Relaxed structures from a DFT study of gaseous SiH2(NCMe); name: (acetonitrile)dihydridosilicon

They can include metastable forms and fragments. An ion may have rearranged or come apart. Learned potentials proposed many of the starting structures.

The neutral form of SiH2(NCMe) (2 C, 5 H, 1 N and 1 Si atoms, singlet), relaxed in ωB97X-D3(BJ):
9
pbc="F F F"
Si -0.175 -2.594 0.674
H -1.331 -2.247 1.593
H -1.041 -2.826 -0.549
C 0.537 1.745 -0.396
C 0.209 0.365 -0.071
N -0.046 -0.72 0.185
H 1.609 1.909 -0.278
H 0.249 1.953 -1.428
H -0.01 2.414 0.271

The cation of SiH2(NCMe) (2 C, 5 H, 1 N and 1 Si atoms, charge +1, doublet), relaxed in ωB97X-D3(BJ):
9
pbc="F F F"
Si -1.176 -2.223 -0.309
H -2.558 -1.91 0.097
H -0.926 -2.523 -1.73
C 1.036 1.522 0.418
C 0.283 0.318 0.145
N -0.317 -0.633 -0.075
H 2 1.247 0.854
H 1.189 2.063 -0.519
H 0.47 2.14 1.119

The anion of SiH2(NCMe) (2 C, 5 H, 1 N and 1 Si atoms, charge -1, doublet), relaxed in ωB97X-D3(BJ):
9
pbc="F F F"
Si -0.803 0.489 2.736
H 0.009 -0.768 2.334
H 0.208 1.428 2.032
C 0.125 -0.156 -0.702
C 0.042 -0.263 -2.157
N -0.018 -0.35 -3.303
H -0.852 0.047 -0.258
H 0.5 -1.083 -0.271
H 0.79 0.657 -0.412

The neutral form of SiH(NCMe) (2 C, 4 H, 1 N and 1 Si atoms, doublet), relaxed in ωB97X-D3(BJ):
8
pbc="F F F"
Si 0.982 0.582 2.749
H -0.348 1.266 3.036
C -0.211 -0.432 -1.428
C 0.106 -0.067 -0.057
N 0.358 0.223 1.03
H 0.504 0.028 -2.113
H -0.175 -1.518 -1.544
H -1.215 -0.081 -1.672

The cation of SiH(NCMe) (2 C, 4 H, 1 N and 1 Si atoms, charge +1, singlet), relaxed in ωB97X-D3(BJ):
8
pbc="F F F"
Si 1.032 0.56 2.735
H -0.266 1.26 3.043
C -0.249 -0.423 -1.429
C 0.099 -0.071 -0.07
N 0.37 0.211 1.009
H 0.462 0.055 -2.107
H -0.184 -1.509 -1.537
H -1.264 -0.082 -1.644

The anion of SiH(NCMe) (2 C, 4 H, 1 N and 1 Si atoms, charge -1, singlet), relaxed in ωB97X-D3(BJ):
8
pbc="F F F"
Si 1.01 0.174 2.315
H -0.304 0.63 2.996
C -0.282 -0.34 -1.242
C 0.354 0.801 -0.455
N 0.566 0.567 0.751
H 0.318 -0.557 -2.132
H -0.393 -1.255 -0.633
H -1.268 -0.02 -1.599
